Relaxed point defects in Ba2Cu2Se2SO4 (C2)

Each is one defect in a periodic cell, named by the atoms that it adds and removes. Nearby atoms may have rearranged, and its site needn't be the most stable one. Unless it was free, the lattice is the bulk crystal's, which may come from another functional.

One Ba vacancy (Ba9Cu10O20S5Se10, charge -2), loosely relaxed in r2SCAN:
54
Lattice="-0.2794 8.5263 4.265 -0.5588 -4.2631 8.5301 11.0157 2.1316 0.0692" pbc="T T T"
O 0.821 0.826 0.826
Ba 8.475 3.585 1.336
Cu 5.256 1.466 1.419
Ba 2.339 5.543 2.976
Cu 5.318 3.504 3.141
Se 6.703 5.647 3.329
O 0.52 -0.778 3.422
Se 6.718 1.407 3.398
O 0.539 3.466 3.43
O 9.816 3.068 3.478
O 9.831 7.303 3.53
S 10.689 2.197 4.308
S 10.708 6.411 4.343
S -0.273 8.473 4.255
O 0.46 0.918 5.127
O 9.748 1.392 5.137
O 0.562 5.152 5.11
O 9.816 9.81 5.15
Se 3.825 -0.746 5.23
Se 3.884 3.551 5.214
O 9.806 5.649 5.227
Se 3.926 7.782 5.157
Cu 5.18 1.401 5.42
Ba 8.18 -0.662 5.625
Ba 8.138 3.607 5.625
Cu 5.115 5.652 5.551
Ba 8.092 7.845 5.627
Ba 2.018 1.489 7.068
Ba 1.983 5.938 7.211
Ba 2.046 -2.848 7.39
Cu 5.047 -0.71 7.38
Cu 4.995 3.641 7.426
Cu 4.957 7.91 7.445
O 0.336 -0.801 7.636
Se 6.424 1.447 7.62
O 9.602 -1.329 7.716
O 9.636 3.047 7.737
O 0.401 3.537 7.689
Se 6.433 5.698 7.674
O 9.642 7.308 7.771
S -0.527 0.021 8.486
S -0.511 4.308 8.539
O 0.341 0.883 9.318
Se 3.599 -0.681 9.424
O 9.588 1.364 9.404
O 0.314 5.183 9.402
O 9.614 5.601 9.42
Se 3.487 3.546 9.454
Cu 4.886 1.475 9.681
Cu 4.842 5.652 9.773
Ba 7.894 3.59 9.892
Cu 4.774 3.516 11.585
Se 6.138 5.659 11.894
O 0.067 3.387 11.956

One Cu vacancy (Ba10Cu9O20S5Se10, charge -1), relaxed in r2SCAN:
54
Lattice="-0.2794 8.5263 4.265 -0.5588 -4.2631 8.5301 11.0157 2.1316 0.0692" pbc="T T T"
S -0.001 0.019 0.03
O 0.859 0.89 0.866
Cu 5.433 1.396 1.168
Ba 8.31 3.58 1.384
Ba 2.418 1.489 2.986
Ba 2.384 5.689 2.991
O 0.617 -0.755 3.403
Se 6.635 1.32 3.358
O 0.639 3.466 3.425
Se 6.619 5.777 3.375
O 9.874 3.046 3.491
O 9.914 7.277 3.489
S -0.273 0.045 4.25
S -0.262 4.266 4.262
O 0.582 0.919 5.087
O 0.583 5.14 5.108
Se 3.778 -0.728 5.177
O 9.859 1.366 5.166
O 9.855 5.593 5.167
Se 3.773 7.799 5.227
O 9.839 9.873 5.205
Cu 5.172 1.49 5.399
Se 3.786 3.547 5.355
Cu 5.148 5.661 5.436
Ba 8.149 -0.657 5.616
Ba 8.078 3.581 5.588
Ba 8.126 7.842 5.612
Ba 2.034 5.716 7.244
Ba 2.04 -2.791 7.258
Cu 5.018 -0.666 7.297
Ba 2.051 1.437 7.253
Cu 5.055 7.727 7.383
Cu 5.011 3.535 7.53
Se 6.397 1.413 7.621
O 0.299 -0.802 7.682
O 0.337 3.458 7.711
Se 6.406 5.637 7.652
O 9.603 -1.236 7.792
O 9.584 3.016 7.765
O 9.608 7.264 7.753
S 10.43 2.132 8.603
S 10.453 6.397 8.608
Se 3.598 -0.711 9.403
O 0.274 0.864 9.378
O 9.535 1.327 9.443
O 0.276 5.156 9.376
Se 3.479 3.565 9.539
O 9.559 5.601 9.454
Cu 4.867 1.457 9.694
Cu 4.869 5.69 9.68
Ba 7.844 3.579 9.907
Cu 4.764 3.667 11.7
Se 6.129 5.725 11.876
O 0.05 3.474 11.98

One Se vacancy (Ba10Cu10O20S5Se9, charge +2), relaxed in r2SCAN:
54
Lattice="-0.2794 8.5263 4.265 -0.5588 -4.2631 8.5301 11.0157 2.1316 0.0692" pbc="T T T"
O 0.859 0.886 0.821
Cu 5.637 0.899 1.144
Ba 8.364 3.609 1.354
Ba 2.27 1.438 2.971
Ba 2.279 5.786 3.04
Se 6.54 1.454 3.303
Se 6.552 5.683 3.322
O 0.565 -0.763 3.38
O 0.643 3.467 3.439
O 9.813 3.022 3.485
O 9.881 7.241 3.47
Cu 5.509 3.572 3.793
S 10.693 2.16 4.302
S -0.276 4.257 4.258
O 0.532 0.918 5.057
O 0.532 5.168 5.098
Se 3.688 -0.705 5.154
O 9.831 1.354 5.175
O 9.848 5.588 5.172
Se 3.688 7.773 5.228
O 9.816 9.897 5.174
Se 3.666 3.578 5.29
Cu 5.131 1.497 5.394
Cu 5.145 5.68 5.471
Ba 8.21 -0.646 5.619
Ba 8.233 7.855 5.62
Ba 8.258 3.605 5.739
Cu 5.23 -0.666 6.929
Ba 2.008 -2.865 7.178
Ba 1.95 1.502 7.162
Ba 1.946 5.748 7.225
Cu 5 7.693 7.431
Cu 4.999 3.679 7.453
Se 6.252 1.412 7.647
Se 6.42 5.69 7.624
O 0.424 -0.854 7.712
O 0.313 3.471 7.686
O 9.582 -1.211 7.768
O 9.749 3.005 7.831
O 9.59 7.277 7.755
S 10.432 -2.099 8.594
S -0.454 -0.057 8.582
S 10.441 6.405 8.596
O 0.467 0.763 9.418
O 0.263 5.159 9.366
O 9.555 5.601 9.442
O 9.647 1.295 9.479
Se 3.384 3.586 9.46
Cu 4.859 5.654 9.554
Cu 5.083 1.954 9.684
Ba 7.959 3.607 9.905
Cu 4.71 3.641 11.665
O 0.004 3.48 11.928
Se 5.955 5.769 11.896

One Se vacancy (Ba10Cu10O20S5Se9, charge -2), relaxed in r2SCAN:
54
Lattice="-0.2794 8.5263 4.265 -0.5588 -4.2631 8.5301 11.0157 2.1316 0.0692" pbc="T T T"
O 0.88 0.867 0.852
Ba 8.319 3.566 1.319
Cu 5.133 1.543 1.654
Cu 5.023 3.892 2.125
Ba 2.337 1.442 3.016
Ba 2.526 5.712 2.976
Se 6.452 5.594 3.329
O 0.588 -0.813 3.416
Se 6.831 1.257 3.441
O 0.643 3.504 3.427
O 9.868 3.001 3.456
O 9.884 7.292 3.471
S 10.71 2.13 4.313
S -0.252 4.321 4.251
S -0.25 8.531 4.264
O 0.531 0.888 5.081
O 0.59 5.211 5.076
Se 3.819 -0.648 5.207
O 9.828 1.341 5.174
O 9.879 5.651 5.18
O 9.859 9.851 5.159
Se 3.781 3.535 5.317
Se 3.845 7.758 5.273
Cu 5.204 1.498 5.397
Cu 5.153 5.626 5.525
Ba 8.158 3.618 5.587
Ba 8.084 7.852 5.602
Ba 8.09 -0.688 5.653
Ba 2.009 1.496 7.193
Ba 2.202 -2.812 7.305
Ba 2.071 5.734 7.265
Se 6.631 1.591 7.51
Cu 5.029 3.549 7.475
Cu 5.032 7.797 7.482
Se 6.484 5.666 7.608
O 0.414 -0.856 7.744
O 0.347 3.511 7.726
O 9.629 -1.246 7.771
O 9.778 3.042 7.787
O 9.608 7.3 7.794
Cu 4.612 -0.984 8.419
S -0.469 -0.019 8.572
S -0.555 4.302 8.571
Cu 4.607 1.353 8.907
O 0.414 0.797 9.444
O 9.597 1.336 9.448
O 0.283 5.173 9.425
Se 3.562 3.636 9.51
O 9.571 5.602 9.463
Cu 4.873 5.782 9.507
Ba 7.822 3.572 9.857
Cu 4.829 3.563 11.726
Se 5.937 5.753 11.838
O 0.092 3.471 11.952

One Se vacancy (Ba10Cu10O20S5Se9, charge -4), loosely relaxed in r2SCAN:
54
Lattice="-0.2794 8.5263 4.265 -0.5588 -4.2631 8.5301 11.0157 2.1316 0.0692" pbc="T T T"
S 0.036 0.06 0.056
Cu 5.305 1.811 0.424
O 0.891 0.939 0.896
Ba 8.232 3.586 1.323
Cu 5.215 2.784 2.755
Ba 2.434 1.517 2.942
Ba 2.594 5.737 2.936
O 0.628 -0.787 3.413
Se 6.956 1.238 3.434
O 0.725 3.522 3.386
Se 6.621 5.708 3.409
O 9.917 3.046 3.479
O 9.945 7.273 3.472
S -0.185 4.301 4.232
S -0.241 0.045 4.25
Se 3.921 -0.643 5.042
O 0.634 0.919 5.067
O 0.646 5.186 5.081
O 9.9 1.387 5.193
Cu 5.176 1.522 5.18
O 9.976 5.59 5.156
Se 3.858 7.835 5.241
O 9.894 9.919 5.243
Se 3.876 3.593 5.335
Ba 8.078 3.588 5.541
Cu 5.215 5.72 5.463
Ba 8.212 7.776 5.596
Ba 8.11 -0.7 5.674
Ba 2.092 1.562 7.25
Ba 1.934 -2.586 7.31
Ba 2.155 5.766 7.271
Cu 5.144 7.759 7.345
Cu 4.671 -0.425 7.531
Se 6.317 1.435 7.49
Cu 5.01 3.672 7.551
Se 6.534 5.666 7.565
O 0.237 -0.635 7.659
O 0.381 3.547 7.745
O 9.652 -1.174 7.826
O 9.5 3.139 7.764
O 9.635 7.323 7.787
S 10.373 2.273 8.6
S -0.538 4.333 8.578
O 0.173 1.01 9.389
O 9.489 1.416 9.41
O 0.294 5.228 9.41
Cu 3.435 -0.531 9.504
O 9.593 5.649 9.476
Se 3.662 3.845 9.609
Ba 7.675 3.5 9.829
Cu 4.592 5.934 10.678
Cu 4.861 3.722 11.872
Se 6.678 5.495 11.899
O 0.085 3.522 12.007

One Se vacancy (Ba10Cu10O20S5Se9, charge +1, atomic moments summing to 0.3 μB), loosely relaxed in r2SCAN:
54
Lattice="-0.2794 8.5263 4.265 -0.5588 -4.2631 8.5301 11.0157 2.1316 0.0692" pbc="T T T"
O 0.859 0.885 0.829
Cu 5.555 1.135 1.121
Ba 8.361 3.589 1.361
Ba 2.313 1.46 2.968
Ba 2.308 5.746 3.008
Se 6.594 1.423 3.314
Se 6.575 5.673 3.331
O 0.594 -0.759 3.4
O 0.63 3.464 3.433
O 9.847 3.032 3.488
O 9.88 7.251 3.48
Cu 5.425 3.537 3.581
S 10.714 2.164 4.316
S -0.278 4.259 4.26
O 0.547 0.912 5.086
O 0.549 5.159 5.096
Se 3.742 -0.686 5.185
O 9.839 1.353 5.171
O 9.847 5.592 5.178
Se 3.734 7.788 5.215
O 9.83 9.877 5.18
Se 3.714 3.577 5.299
Cu 5.151 1.51 5.386
Cu 5.144 5.681 5.469
Ba 8.19 -0.65 5.608
Ba 8.194 7.855 5.623
Ba 8.204 3.605 5.676
Cu 5.166 -0.711 7.136
Ba 2.019 -2.82 7.209
Ba 2.005 1.475 7.212
Ba 1.969 5.744 7.231
Cu 5.018 7.739 7.376
Cu 5.003 3.636 7.52
Se 6.3 1.412 7.634
Se 6.413 5.682 7.62
O 0.374 -0.827 7.705
O 0.326 3.462 7.691
O 9.599 7.271 7.747
O 9.59 -1.231 7.767
O 9.672 3.003 7.798
S 10.443 -2.111 8.601
S -0.516 -0.033 8.562
S 10.447 6.4 8.593
O 0.366 0.815 9.404
O 0.269 5.153 9.366
O 9.556 5.599 9.437
O 9.593 1.305 9.461
Se 3.412 3.597 9.486
Cu 4.865 5.721 9.584
Cu 5.007 1.798 9.677
Ba 7.922 3.596 9.896
Cu 4.731 3.619 11.647
O 0.026 3.476 11.94
Se 6.036 5.716 11.877

One Se vacancy (Ba10Cu10O20S5Se9, charge -1, atomic moments summing to 0.5 μB), loosely relaxed in r2SCAN:
54
Lattice="-0.2794 8.5263 4.265 -0.5588 -4.2631 8.5301 11.0157 2.1316 0.0692" pbc="T T T"
O 0.878 0.88 0.837
Ba 8.413 3.588 1.343
Cu 5.182 1.492 1.506
Cu 5.139 3.783 2.268
Ba 2.326 1.444 3.01
Ba 2.429 5.723 2.992
Se 6.511 5.62 3.308
O 0.592 -0.803 3.422
Se 6.75 1.323 3.394
O 0.632 3.485 3.426
O 9.873 3.008 3.485
O 9.881 7.278 3.467
S 10.717 2.131 4.334
S -0.269 4.297 4.25
O 0.55 0.881 5.1
O 0.57 5.187 5.082
Se 3.805 -0.653 5.231
O 9.831 1.334 5.185
O 9.855 5.629 5.17
O 9.864 9.86 5.152
Se 3.804 3.563 5.267
Se 3.814 7.803 5.267
Cu 5.191 1.499 5.383
Cu 5.163 5.682 5.461
Ba 8.092 -0.686 5.638
Ba 8.152 3.595 5.597
Ba 8.111 7.862 5.605
Ba 2.044 1.496 7.205
Ba 2.137 -2.803 7.252
Ba 2.048 5.742 7.259
Cu 5.027 3.549 7.476
Cu 5.03 7.786 7.492
Se 6.507 1.518 7.558
Se 6.448 5.668 7.6
O 0.422 -0.828 7.725
O 0.338 3.5 7.701
O 9.631 -1.244 7.753
O 9.744 3.036 7.776
O 9.6 7.296 7.779
Cu 4.734 -0.933 8.429
S -0.529 -4.251 8.518
S -0.56 4.293 8.549
S -0.471 -0.004 8.555
Cu 4.671 1.364 9.182
O 0.41 0.827 9.415
O 9.616 1.341 9.444
O 0.287 5.162 9.398
O 9.567 5.601 9.448
Se 3.546 3.595 9.508
Cu 4.868 5.793 9.527
Ba 7.838 3.575 9.854
Cu 4.793 3.552 11.727
O 0.092 3.476 11.943
Se 5.946 5.741 11.853

One Se vacancy (Ba10Cu10O20S5Se9, charge -3, atomic moments summing to 0.4 μB), loosely relaxed in r2SCAN:
54
Lattice="-0.2794 8.5263 4.265 -0.5588 -4.2631 8.5301 11.0157 2.1316 0.0692" pbc="T T T"
S 0.014 0.073 0.066
O 0.891 0.934 0.898
Ba 8.186 3.581 1.351
Ba 2.523 1.571 2.927
Ba 2.524 5.756 2.959
Cu 5.129 3.553 3.228
O 0.647 -0.763 3.393
Se 6.78 1.345 3.411
O 0.72 3.531 3.412
Se 6.648 5.694 3.438
O 9.923 3.064 3.481
O 9.936 7.283 3.471
S -0.218 0.066 4.237
S -0.202 4.312 4.244
Se 3.879 -0.648 5.069
O 0.656 0.936 5.061
O 0.622 5.211 5.09
O 9.927 1.396 5.181
O 9.952 5.61 5.164
Se 3.875 7.886 5.213
O 9.849 9.944 5.245
Cu 5.212 1.558 5.285
Se 3.805 3.611 5.391
Cu 5.205 5.733 5.475
Ba 8.141 -0.661 5.631
Ba 8.129 3.603 5.563
Ba 8.171 7.805 5.598
Ba 1.909 -2.691 7.23
Ba 2.137 1.495 7.281
Ba 2.126 5.779 7.269
Cu 5.138 7.751 7.36
Cu 4.708 -0.557 7.476
Se 6.299 1.399 7.544
Cu 5.039 3.632 7.544
Se 6.51 5.657 7.593
O 0.311 -0.684 7.692
O 0.371 3.49 7.699
O 9.622 7.275 7.735
O 9.642 -1.156 7.827
O 9.571 3.088 7.777
S -0.549 4.28 8.521
S 10.434 2.226 8.625
Cu 4.671 -2.632 8.763
O 0.257 0.964 9.401
O 9.549 1.384 9.439
O 0.278 5.182 9.355
O 9.583 5.606 9.432
Cu 3.674 -0.628 9.607
Se 3.613 3.757 9.566
Ba 7.742 3.497 9.834
Cu 4.611 5.85 10.436
Cu 4.839 3.647 11.758
Se 6.589 5.547 11.845
O 0.045 3.515 12.011

One S vacancy (Ba10Cu10O20S4Se10, charge +2), loosely relaxed in r2SCAN:
54
Lattice="-0.2794 8.5263 4.265 -0.5588 -4.2631 8.5301 11.0157 2.1316 0.0692" pbc="T T T"
O 1.464 0.418 0.814
Cu 5.421 1.63 1.109
Ba 8.529 3.581 1.346
Ba 2.327 1.462 3.011
Ba 2.197 5.771 2.983
Cu 5.282 3.697 3.215
O 0.511 -0.837 3.345
Se 6.585 1.485 3.285
Se 6.676 5.76 3.32
O 9.878 3.038 3.49
O 0.654 3.441 3.471
O 9.925 7.245 3.482
S 10.709 2.118 4.303
S -0.269 4.24 4.281
O 1.935 7.786 4.78
O 0.602 0.806 5.065
O 0.539 5.148 5.127
O 9.796 1.351 5.158
O 9.84 5.578 5.18
Se 3.891 -0.711 5.327
Se 3.825 3.586 5.275
Cu 5.18 5.645 5.341
Se 4.163 7.866 5.329
Cu 5.177 1.478 5.455
Ba 8.17 -0.652 5.621
Ba 8.163 3.592 5.614
Ba 8.239 7.874 5.649
Ba 1.959 1.478 7.208
Ba 2.007 5.801 7.171
Ba 1.954 -2.847 7.258
Cu 5.005 3.63 7.532
Cu 4.971 -0.473 7.591
Se 6.404 1.504 7.637
Se 6.392 5.718 7.584
Cu 5.106 7.852 7.616
O 0.303 -0.849 7.686
O 0.397 3.53 7.679
O 8.96 -1.817 7.795
O 9.612 3 7.769
O 9.587 7.251 7.784
S -0.516 4.292 8.536
S 10.456 2.114 8.601
O 0.308 0.853 9.361
O 0.301 5.208 9.367
O 9.58 1.312 9.46
Se 3.474 3.533 9.516
Cu 4.772 5.639 9.45
O 9.689 5.583 9.486
Se 3.44 -0.653 9.562
Cu 4.873 1.388 9.635
Ba 7.951 3.658 9.931
Cu 4.834 3.565 11.536
Se 5.757 5.825 11.735
O 7.882 5.606 12.438

One S vacancy (Ba10Cu10O20S4Se10, charge -4), loosely relaxed in r2SCAN:
54
Lattice="-0.2794 8.5263 4.265 -0.5588 -4.2631 8.5301 11.0157 2.1316 0.0692" pbc="T T T"
Cu 5.565 1.744 0.918
Ba 9.343 3.295 1.126
O 0.916 1.421 1.258
Cu 5.67 3.626 2.546
Ba 2.359 1.469 2.978
Ba 2.369 5.524 2.993
Se 6.407 1.397 3.291
Se 6.635 5.644 3.281
O 0.548 3.449 3.389
O 9.832 7.255 3.401
O 0.564 -0.712 3.552
O 9.837 3.123 3.716
S 10.654 6.392 4.27
S 10.724 2.231 4.475
O 2.333 7.345 4.841
O 0.498 5.142 5.013
O 9.756 5.602 5.111
Se 3.684 -0.781 5.226
O 0.608 0.963 5.205
Se 4.064 7.875 5.172
O 9.851 1.418 5.331
Cu 5.132 1.371 5.41
Se 3.813 3.639 5.381
Ba 8.003 3.57 5.547
Cu 5.153 5.693 5.457
Ba 8.183 -0.676 5.569
Ba 7.988 7.821 5.608
O 9.356 9.505 5.661
Ba 1.834 5.885 7.075
Ba 2.138 1.468 7.209
O 9.574 -1.029 7.322
Cu 4.982 -0.835 7.321
O 0.353 3.422 7.523
Cu 4.893 7.635 7.536
Ba 0.973 -3.188 7.555
O 0.343 -0.564 7.626
Se 6.324 1.387 7.586
O 9.611 3.237 7.698
Cu 4.956 3.501 7.703
Se 6.319 5.57 7.695
O 9.478 7.044 7.693
S -0.535 0.239 8.467
S 10.463 6.294 8.486
O 0.289 5.132 9.145
Se 3.423 -0.66 9.331
O 0.357 1.095 9.298
O 9.588 1.62 9.405
O 9.735 5.454 9.441
Cu 4.838 1.53 9.597
Se 3.279 3.536 9.559
Cu 4.722 5.64 9.699
Ba 7.841 3.576 9.865
Cu 4.732 3.548 11.502
Se 6.089 5.614 11.776

One S vacancy (Ba10Cu10O20S4Se10, charge +1, atomic moments summing to 0.8 μB), loosely relaxed in r2SCAN:
54
Lattice="-0.2794 8.5263 4.265 -0.5588 -4.2631 8.5301 11.0157 2.1316 0.0692" pbc="T T T"
O 1.055 0.677 0.723
Cu 5.425 1.598 1.181
Ba 8.645 3.535 1.307
Ba 2.323 1.431 2.94
Ba 2.168 5.892 3.039
Cu 5.299 3.684 3.216
Se 6.662 1.482 3.324
Se 6.777 5.71 3.333
O 0.595 -0.851 3.389
O 9.928 2.995 3.511
O 0.659 3.443 3.475
O 9.998 7.306 3.525
S -0.251 -0.04 4.268
S -0.241 4.242 4.308
O 1.277 8.003 4.536
O 0.633 0.808 5.097
O 9.865 1.31 5.191
Se 3.795 3.549 5.231
O 0.592 5.094 5.183
O 9.834 5.582 5.171
Se 3.851 -0.691 5.294
Cu 5.219 5.572 5.29
Se 4.059 7.804 5.33
Cu 5.173 1.465 5.451
Ba 8.137 -0.68 5.578
Ba 8.18 3.57 5.63
Ba 8.152 7.858 5.608
Ba 2.086 5.763 7.203
Ba 1.989 -2.796 7.282
Ba 2.029 1.497 7.251
Cu 5.043 3.582 7.408
Cu 4.972 -0.528 7.562
Se 6.431 5.665 7.591
Cu 5.091 7.846 7.613
O 9.014 -1.787 7.717
O 0.341 -0.774 7.703
Se 6.413 1.455 7.654
O 0.395 3.513 7.664
O 9.612 7.264 7.747
O 9.608 3.029 7.794
S -0.516 4.288 8.511
S -0.539 0.034 8.552
O 0.318 0.915 9.381
O 0.314 5.177 9.362
O 9.655 5.586 9.437
O 9.619 1.346 9.482
Se 3.562 3.535 9.522
Cu 4.829 5.669 9.462
Se 3.451 -0.641 9.574
Cu 4.919 1.365 9.726
Ba 7.929 3.665 9.973
Cu 4.763 3.462 11.686
Se 5.722 5.746 11.793
O 7.981 5.612 12.38

One S vacancy (Ba10Cu10O20S4Se10, charge -3, atomic moments summing to 0.9 μB), loosely relaxed in r2SCAN:
54
Lattice="-0.2794 8.5263 4.265 -0.5588 -4.2631 8.5301 11.0157 2.1316 0.0692" pbc="T T T"
Cu 5.563 1.689 0.997
O 0.405 1.116 1.217
Ba 8.862 3.565 1.202
Cu 5.664 3.648 2.625
Ba 2.237 1.36 2.687
Ba 2.625 5.621 3.028
Se 6.588 1.503 3.279
O 0.673 3.555 3.342
Se 6.652 5.693 3.362
O 9.98 7.433 3.369
O 0.567 -0.803 3.522
O 9.85 3.048 3.665
S -0.229 4.379 4.146
S -0.277 0.034 4.37
O 0.614 5.245 4.997
O 9.856 5.72 5.026
Se 3.885 -0.643 5.104
O 0.64 0.926 5.126
Se 4.155 7.872 5.106
O 2.356 7.473 5.153
O 9.882 1.383 5.333
Cu 5.152 1.637 5.32
Se 3.725 3.649 5.28
O 9.609 9.798 5.421
Ba 7.982 -0.579 5.49
Cu 5.203 5.646 5.537
Ba 8.177 3.633 5.635
Ba 8.21 7.977 5.633
Ba 2.122 1.405 7.179
Ba 1.95 5.784 7.243
Cu 4.78 -1.131 7.315
O 9.034 -0.964 7.436
Cu 5.021 3.594 7.411
Cu 5.018 7.733 7.37
Se 6.331 1.501 7.553
O 0.318 3.456 7.594
Se 6.434 5.65 7.661
O 0.403 -0.705 7.801
O 9.727 3.161 7.76
O 9.605 7.249 7.768
S -0.555 4.22 8.5
S -0.453 0.168 8.578
Se 3.477 -0.654 9.355
O 0.433 1.067 9.389
Se 3.406 3.546 9.427
O 0.3 5.019 9.391
O 9.574 5.506 9.393
O 9.628 1.611 9.539
Cu 4.897 1.503 9.594
Cu 4.754 5.647 9.68
Ba 7.8 3.537 9.788
Cu 4.782 3.582 11.407
Se 6.118 5.566 11.807
Ba -0.393 3.997 11.984

One interstitial Ba atom (Ba11Cu10O20S5Se10, charge +2), loosely relaxed in r2SCAN:
56
Lattice="-0.2794 8.5263 4.265 -0.5588 -4.2631 8.5301 11.0157 2.1316 0.0692" pbc="T T T"
O 1.144 0.323 0.867
Cu 5.388 1.415 0.882
Ba 8.085 3.405 1.298
Ba 0.432 2.65 1.724
Cu 5.16 3.86 3.148
Ba 2.288 5.81 3.053
O 0.599 -0.808 3.298
Ba 2.989 1.158 3.272
Se 6.451 1.327 3.333
O 10.01 3.153 3.345
Se 6.74 5.714 3.306
O 10.247 6.829 3.288
S -0.205 0.069 4.138
O 1.012 3.385 4.119
S -0.274 8.378 4.29
S -0.154 4.224 4.496
O 0.726 0.855 4.96
O 9.815 1.498 5.025
O 9.721 9.814 5.136
O 0.377 5.387 5.215
Se 3.956 7.717 5.222
Se 4.014 3.556 5.325
O 9.848 5.641 5.327
Se 3.891 -0.872 5.404
Ba 7.988 3.575 5.443
Cu 5.258 1.298 5.592
Cu 5.186 5.686 5.682
Ba 8.086 7.79 5.673
Ba 8.322 -0.552 5.754
Ba 2.027 -2.858 7.184
Ba 2.074 1.604 7.15
O 9.887 3.438 7.232
Ba 2.056 5.761 7.259
O 0.327 -0.643 7.472
Cu 4.933 -0.644 7.641
Cu 5.069 3.675 7.649
Se 6.312 1.41 7.729
O 0.405 3.627 7.691
Se 6.627 5.584 7.697
O 9.597 7.372 7.748
Cu 5.208 7.507 7.688
O 9.807 -1.039 8.09
S 10.389 2.44 8.141
S 10.457 6.505 8.575
O 9.249 1.676 8.73
O 0.106 0.962 9.199
O 0.221 5.267 9.401
O 9.575 5.656 9.377
Se 3.445 3.52 9.536
Se 3.328 -0.785 9.59
Cu 4.952 5.545 9.563
Cu 4.844 1.447 9.757
Ba 7.984 3.691 10.003
Cu 4.775 3.582 11.626
O -0.264 3.323 11.74
Se 6.114 5.705 11.819

One interstitial Cu atom (Ba10Cu11O20S5Se10, charge +1), loosely relaxed in r2SCAN:
56
Lattice="-0.2794 8.5263 4.265 -0.5588 -4.2631 8.5301 11.0157 2.1316 0.0692" pbc="T T T"
O 0.84 0.844 0.762
Cu 5.422 1.643 1.307
Ba 8.655 3.6 1.346
Cu 5.472 4.099 2.213
Ba 2.246 1.366 2.917
Ba 2.384 5.719 2.953
Se 6.971 1.278 3.159
Se 6.652 5.75 3.315
O 0.558 -0.835 3.378
O 0.691 3.429 3.394
O 9.959 7.229 3.45
O 9.906 3.024 3.532
Cu 5.252 2.445 3.981
S -0.206 4.233 4.228
S 10.73 2.094 4.34
O 9.878 9.795 5.043
Se 3.89 -0.714 5.091
O 0.611 0.796 5.101
O 0.638 5.122 5.056
O 9.915 5.566 5.141
Se 3.837 7.889 5.133
O 9.825 1.316 5.185
Se 3.846 3.602 5.33
Cu 5.197 5.843 5.433
Ba 8.19 7.797 5.507
Ba 8.094 -0.693 5.579
Ba 8.166 3.607 5.623
Cu 4.992 1.111 6.044
Ba 2.003 -2.765 7.125
Ba 1.944 1.536 7.196
Ba 2.065 5.801 7.167
Cu 5.051 7.866 7.31
Cu 5.023 3.633 7.542
O 9.646 -1.285 7.649
O 0.331 3.563 7.599
Se 6.434 5.673 7.586
O 0.355 -0.754 7.682
Se 6.541 1.456 7.739
O 9.641 3.064 7.735
O 9.576 7.342 7.684
Cu 5.21 -0.632 7.984
S -0.529 0.058 8.515
S 10.46 6.498 8.513
O 0.299 5.255 9.258
Se 3.226 -0.803 9.361
O 0.307 0.949 9.354
O 9.597 1.398 9.436
Se 3.377 3.635 9.444
O 9.601 5.692 9.384
Cu 5.093 2.011 9.588
Cu 4.917 5.627 9.638
Ba 8.006 3.712 9.906
Cu 4.733 3.727 11.583
O 0.111 3.451 11.844
Se 6.095 5.757 11.848
S -0.807 4.225 12.682

One interstitial Cu atom (Ba10Cu11O20S5Se10, charge -1), loosely relaxed in r2SCAN:
56
Lattice="-0.2794 8.5263 4.265 -0.5588 -4.2631 8.5301 11.0157 2.1316 0.0692" pbc="T T T"
O 0.882 0.905 0.813
Cu 5.473 1.905 0.998
Ba 8.439 3.703 1.421
Ba 2.25 5.631 2.869
Ba 2.331 1.343 2.991
Cu 5.276 3.723 2.969
Se 6.555 1.463 3.239
O 0.571 -0.885 3.394
O 9.909 2.999 3.477
O 0.705 3.39 3.481
O 10.07 7.27 3.508
Se 7.226 6.09 3.79
Cu 5.453 8.099 3.767
S 10.721 2.079 4.306
S -0.183 4.224 4.308
Cu 5.069 5.561 4.814
O 0.566 0.775 5.106
O 9.777 1.29 5.107
Se 3.669 -0.792 5.163
Se 3.926 3.449 5.239
O 0.684 5.085 5.158
O 9.937 5.569 5.217
O 9.845 9.938 5.194
Cu 5.2 1.229 5.261
Se 3.766 7.633 5.35
Ba 8.197 -0.714 5.612
Ba 8.089 3.581 5.6
Ba 8.325 7.995 5.829
Cu 5.108 -0.861 7.052
Ba 2.071 -2.981 7.174
Ba 2.101 1.365 7.193
Ba 2.14 5.584 7.237
O 0.186 -0.831 7.536
Se 6.281 1.333 7.531
Cu 5.082 3.581 7.489
Cu 5.05 7.765 7.511
O 9.634 -1.233 7.734
O 9.49 3.01 7.72
O 0.402 3.351 7.711
Se 6.445 5.683 7.701
O 9.657 7.134 7.804
S -0.543 -4.226 8.526
S 10.397 2.123 8.494
S -0.481 4.152 8.559
Cu 4.863 0.241 9.195
O 0.278 0.861 9.22
Se 2.894 -1.043 9.3
O 0.373 5.066 9.344
O 9.543 1.354 9.413
O 9.679 5.498 9.515
Se 3.694 3.531 9.569
Cu 4.902 5.72 9.604
Ba 7.875 3.595 9.936
Cu 4.838 1.836 10.857
Se 6.203 5.774 11.916
O 0.041 3.443 11.974
